Relaxed surfaces of SrAl2As2 (P63/mmc)

Miller indices refer to the conventional cell with roughly a = 4.1 Å, c = 17.1 Å. A slab's termination, or an adsorbate's site, needn't be the most stable one. Unless it was free, the lattice is the bulk crystal's, which may come from another functional.

A (10-10) slab (12 Al, 12 As and 6 Sr atoms), relaxed in r2SCAN:
30
Lattice="4.0364 0 0 0 17.5638 0 0 0 27.0521" pbc="T T F"
Al 2.018 11.919 8.58
Al 2.018 14.427 8.58
As 0 10.578 8.718
As 0 15.768 8.718
Sr 2.018 0.299 10.014
Sr 2.018 8.483 10.014
Al 0 11.838 11.077
Al 0 14.508 11.077
As 0 2.146 11.269
As 0 6.636 11.269
As 2.018 10.872 12.224
As 2.018 15.474 12.224
Al 2.018 3.079 12.415
Al 2.018 5.703 12.415
Sr 0 0 13.526
Sr 0 8.782 13.526
Al 2.018 11.861 14.637
Al 2.018 14.485 14.637
As 2.018 2.09 14.828
As 2.018 6.692 14.828
As 0 10.928 15.783
As 0 15.418 15.783
Al 0 3.056 15.975
Al 0 5.726 15.975
Sr 2.018 9.081 17.038
Sr 2.018 17.265 17.038
As 0 1.796 18.334
As 0 6.986 18.334
Al 2.018 3.137 18.472
Al 2.018 5.645 18.472

A (21-30) slab (32 Al, 32 As and 16 Sr atoms), relaxed in r2SCAN:
80
Lattice="10.6793 0 0 0 17.5638 0 0 0 26.4102" pbc="T T F"
As 4.623 10.65 8.046
As 4.623 15.696 8.046
Sr 6.804 0.182 8.489
Sr 6.804 8.6 8.489
Al 2.683 11.909 8.461
Al 2.683 14.437 8.461
As 9.117 1.956 8.964
As 9.117 6.826 8.964
As 0.784 10.662 9.375
As 0.784 15.684 9.375
Al 9.461 11.927 9.735
Al 9.461 14.419 9.735
Sr 3.067 0.16 9.795
Sr 3.067 8.622 9.795
Al 0.069 3.146 10.131
Al 0.069 5.636 10.131
Al 5.271 11.852 10.159
Al 5.271 14.494 10.159
As 5.343 2.117 10.293
As 5.343 6.665 10.293
Al 7.627 3.078 10.693
Al 7.627 5.704 10.693
As 7.556 10.787 10.69
As 7.556 15.559 10.69
Sr 9.896 0.036 11.221
Sr 9.896 8.746 11.221
Al 1.542 11.858 11.611
Al 1.542 14.488 11.611
As 1.566 2.072 11.767
As 1.566 6.71 11.767
As 3.835 10.866 12.034
As 3.835 15.48 12.034
Al 3.926 3.098 12.101
Al 3.926 5.684 12.101
Sr 6.079 0.114 12.529
Sr 6.079 8.668 12.529
Al 8.376 11.869 12.888
Al 8.376 14.476 12.888
As 8.4 2.151 13.031
As 8.4 6.631 13.031
As 10.671 10.932 13.38
As 10.671 15.413 13.38
Al 0.015 3.088 13.523
Al 0.015 5.694 13.523
Sr 2.312 8.896 13.882
Sr 2.312 17.45 13.882
Al 4.464 11.88 14.309
Al 4.464 14.466 14.309
As 4.556 2.084 14.376
As 4.556 6.698 14.376
As 6.825 10.854 14.643
As 6.825 15.492 14.643
Al 6.848 3.076 14.799
Al 6.848 5.706 14.799
Sr 9.174 8.817 15.189
Sr 9.174 17.528 15.189
As 0.835 2.005 15.72
As 0.835 6.777 15.72
Al 0.764 11.86 15.717
Al 0.764 14.486 15.717
As 3.048 10.899 16.117
As 3.048 15.447 16.117
Al 3.12 3.07 16.251
Al 3.12 5.712 16.251
Al 8.322 11.928 16.279
Al 8.322 14.417 16.279
Sr 5.324 8.942 16.616
Sr 5.324 17.404 16.616
Al 9.609 3.145 16.676
Al 9.609 5.637 16.676
As 7.607 1.88 17.035
As 7.607 6.902 17.035
As 9.953 10.738 17.447
As 9.953 15.608 17.447
Al 5.708 3.127 17.95
Al 5.708 5.655 17.95
Sr 1.587 8.964 17.921
Sr 1.587 17.382 17.921
As 3.768 1.868 18.365
As 3.768 6.914 18.365

A (10-11) slab (24 Al, 24 As and 12 Sr atoms), relaxed in r2SCAN:
60
Lattice="8.0728 0 0 2.0182 17.9083 0 0 0 25.6852" pbc="T T F"
Sr 8.075 0.632 7.811
As 2.018 10.577 8.409
As 6.054 10.577 8.418
Al 4.036 11.924 8.501
Al 8.072 11.924 8.502
Al 4.052 14.353 9.049
Al 8.057 14.346 9.082
As 6.048 1.965 9.341
Sr 4.035 8.301 9.324
Sr 8.072 8.301 9.318
As 2.018 1.967 9.359
As 2.02 15.677 9.369
As 6.052 15.652 9.447
As 2.015 6.268 10.233
As 6.055 6.272 10.228
Al 4.04 2.614 10.603
Al 8.062 2.608 10.652
Al 2.02 11.35 10.945
Al 6.054 11.354 10.968
Sr 4.064 17.433 11.148
Sr 8.044 17.437 11.148
Al 4.038 5.163 11.194
Al 8.069 5.171 11.205
Al 2.019 13.958 11.504
Al 6.055 13.955 11.483
As 4.032 10.212 11.937
As 8.078 10.208 11.93
As 4.037 1.225 12.841
Sr 2.019 7.926 12.846
Sr 6.054 7.935 12.839
As 4.036 14.636 12.844
As 8.075 14.658 12.822
As 8.071 1.204 12.863
As 4.041 5.65 13.748
As 8.067 5.653 13.755
Al 2.018 1.907 14.202
Al 6.054 1.904 14.181
Al 4.035 10.698 14.491
Al 8.076 10.69 14.48
Sr 2.047 16.333 14.537
Sr 6.027 16.337 14.537
Al 2.019 4.508 14.717
Al 6.053 4.511 14.74
Al 8.083 13.253 15.033
Al 4.033 13.247 15.082
As 2.017 9.589 15.457
As 6.057 9.593 15.452
As 2.021 0.209 16.238
As 6.053 0.185 16.316
As 2.025 13.897 16.344
As 6.055 13.894 16.327
Sr 4.038 7.56 16.361
Sr 8.073 7.561 16.367
Al 4.02 1.508 16.637
Al 8.089 1.515 16.603
Al 4.037 3.937 17.184
Al 8.073 3.937 17.183
As 2.019 5.284 17.267
As 6.055 5.284 17.276
Sr 8.07 15.229 17.874

A (20-21) slab (24 Al, 24 As and 12 Sr atoms), relaxed in r2SCAN with the first 34 atoms held:
60
Lattice="4.0364 0 0 2.0182 35.3011 0 0 0 29.6037" pbc="T T F"
As 2.018 10.245 11.983
As 4.036 23.671 12.148
Sr 2.018 34.609 12.065
As 2.018 14.817 12.438
Al 4.036 28.842 12.662
Sr 4.036 8.046 12.935
Al 4.036 31.407 12.918
Al 2.018 19.987 12.952
Al 2.018 22.552 13.208
As 2.018 1.276 13.432
As 2.018 27.723 13.722
Sr 4.036 16.785 13.805
As 2.018 5.848 13.887
As 2.018 32.295 14.177
Al 2.018 11.018 14.402
Al 4.036 2.164 14.692
Al 2.018 13.583 14.657
Sr 4.036 25.524 14.674
Al 4.036 4.729 14.947
As 2.018 18.753 15.171
As 4.036 9.899 15.461
Sr 4.036 34.263 15.544
As 2.018 23.325 15.626
As 4.036 14.471 15.916
Al 2.018 28.495 16.141
Sr 2.018 7.7 16.413
Al 4.036 19.641 16.431
Al 2.018 31.06 16.396
Al 4.036 22.206 16.686
As 4.036 0.93 16.911
As 4.036 27.377 17.2
Sr 2.018 16.439 17.283
As 4.036 5.502 17.366
As 4.036 31.949 17.655
As 4.036 15.17 8.906
Al 2.018 13.616 9.183
Al 2.018 29.055 10.035
As 4.036 27.758 10.179
Sr 2.018 17.318 10.276
Al 2.018 31.508 10.299
As 4.036 32.801 10.606
Al 4.036 14.128 11.182
Sr 2.018 25.587 11.164
Al 4.036 11.575 11.316
As 4.036 19.099 11.719
Al 4.036 10.346 17.811
Al 2.018 1.752 18.19
Sr 2.018 25.455 18.18
Al 2.018 4.411 18.462
As 4.036 18.236 18.747
Al 2.018 19.535 19.041
Sr 2.018 33.666 18.999
As 2.018 9.81 19.053
As 4.036 23.284 19.172
Al 2.018 21.986 19.313
Sr 4.036 7.5 19.923
As 2.018 0.323 20.44
Al 4.036 1.612 20.762
Al 4.036 4.078 20.958
As 2.018 5.438 20.965
